Relaxed structures: GaAs0.5Sb0.5/GaAs0.0625Sb0.9375 on InP(001)

Each layer is strained to the substrate's lattice, and an alloy is one quasirandom cell.

A superlattice of the two layers (As16Ga48Sb32), relaxed in r2SCAN:
96
Lattice="8.3226 0 0 0 8.3226 0 0 0 36.3698" pbc="T T T"
Ga 8.264 4.134 0.736
Ga 8.318 0.024 0.843
Ga 4.232 4.163 0.771
Ga 4.162 0 0.871
As 2.063 0.018 2.245
As 6.255 0.012 2.231
As 6.263 4.146 2.192
Sb 2.069 4.152 2.27
Ga 6.249 2.078 3.634
Ga 6.31 6.239 3.574
Ga 1.988 6.359 3.695
Ga 2.076 1.973 3.751
As 4.197 2.037 5.079
As 8.289 2.05 5.076
Sb 4.186 6.265 5.132
As 8.276 6.277 5.076
Ga 8.314 4.161 6.409
Ga 8.226 0.007 6.513
Ga 4.163 4.028 6.523
Ga 4.274 0.114 6.625
As 6.285 0.047 8.04
Sb 2.042 4.119 8.048
Sb 6.275 4.131 8.048
Sb 2.055 0.037 8.06
Ga 6.246 6.363 9.459
Ga 6.348 1.976 9.577
Ga 2.085 6.236 9.581
Ga 1.961 2.08 9.697
As 8.273 2.04 11.114
Sb 4.196 2.052 11.11
Sb 4.209 6.276 11.107
Sb 8.283 6.265 11.097
Ga 8.201 4.05 12.534
Ga 8.316 0.094 12.634
Ga 4.308 4.161 12.645
Ga 4.163 0.007 12.74
Sb 2.056 4.137 14.01
As 2.044 0.043 14.062
As 6.277 0.028 14.068
As 6.292 4.127 14.109
Ga 1.96 6.333 15.443
Ga 6.355 6.27 15.428
Ga 6.253 2.044 15.53
Ga 2.078 2.01 15.554
As 0.009 2.048 16.93
As 4.157 2.034 16.925
As 0.005 6.279 16.923
Sb 4.152 6.269 16.886
Ga 4.157 4.064 18.311
Ga 0.007 4.159 18.251
Ga 0.061 0.008 18.37
Ga 4.091 0.076 18.434
As 2.062 0.019 19.864
Sb 6.253 0.017 19.917
Sb 2.067 4.149 19.864
Sb 6.257 4.146 19.862
Ga 2.081 6.34 21.34
Ga 2.057 1.989 21.371
Ga 6.24 6.231 21.444
Ga 6.262 2.094 21.478
Sb 0.024 2.07 23.027
Sb 4.136 2.07 22.988
Sb 0.023 6.255 22.985
Sb 4.137 6.256 22.986
Ga 4.161 0.001 24.586
Ga 0.018 4.172 24.582
Ga 4.142 4.163 24.57
Ga 0 8.313 24.597
Sb 2.083 4.165 26.174
Sb 6.239 4.165 26.17
Sb 2.083 8.321 26.172
Sb 6.239 8.321 26.17
Ga 2.081 2.083 27.748
Ga 6.242 2.067 27.768
Ga 2.082 6.241 27.751
Ga 6.241 6.257 27.771
Sb 0.018 2.064 29.347
Sb 4.145 2.063 29.347
Sb 0.017 6.26 29.347
Sb 4.144 6.259 29.344
Ga 4.163 4.165 30.894
Ga 8.321 4.162 30.899
Ga 0.104 0.001 30.977
Ga 4.059 8.319 30.97
Sb 6.239 8.317 32.44
Sb 2.084 4.166 32.471
Sb 6.238 4.166 32.483
As 2.086 8.319 32.476
Ga 2.091 1.989 33.959
Ga 6.225 2.053 34.023
Ga 2.08 6.335 33.979
Ga 6.244 6.269 34.043
Sb 0.005 2.041 35.551
Sb 4.15 2.047 35.599
Sb 0.009 6.276 35.601
Sb 4.154 6.278 35.599
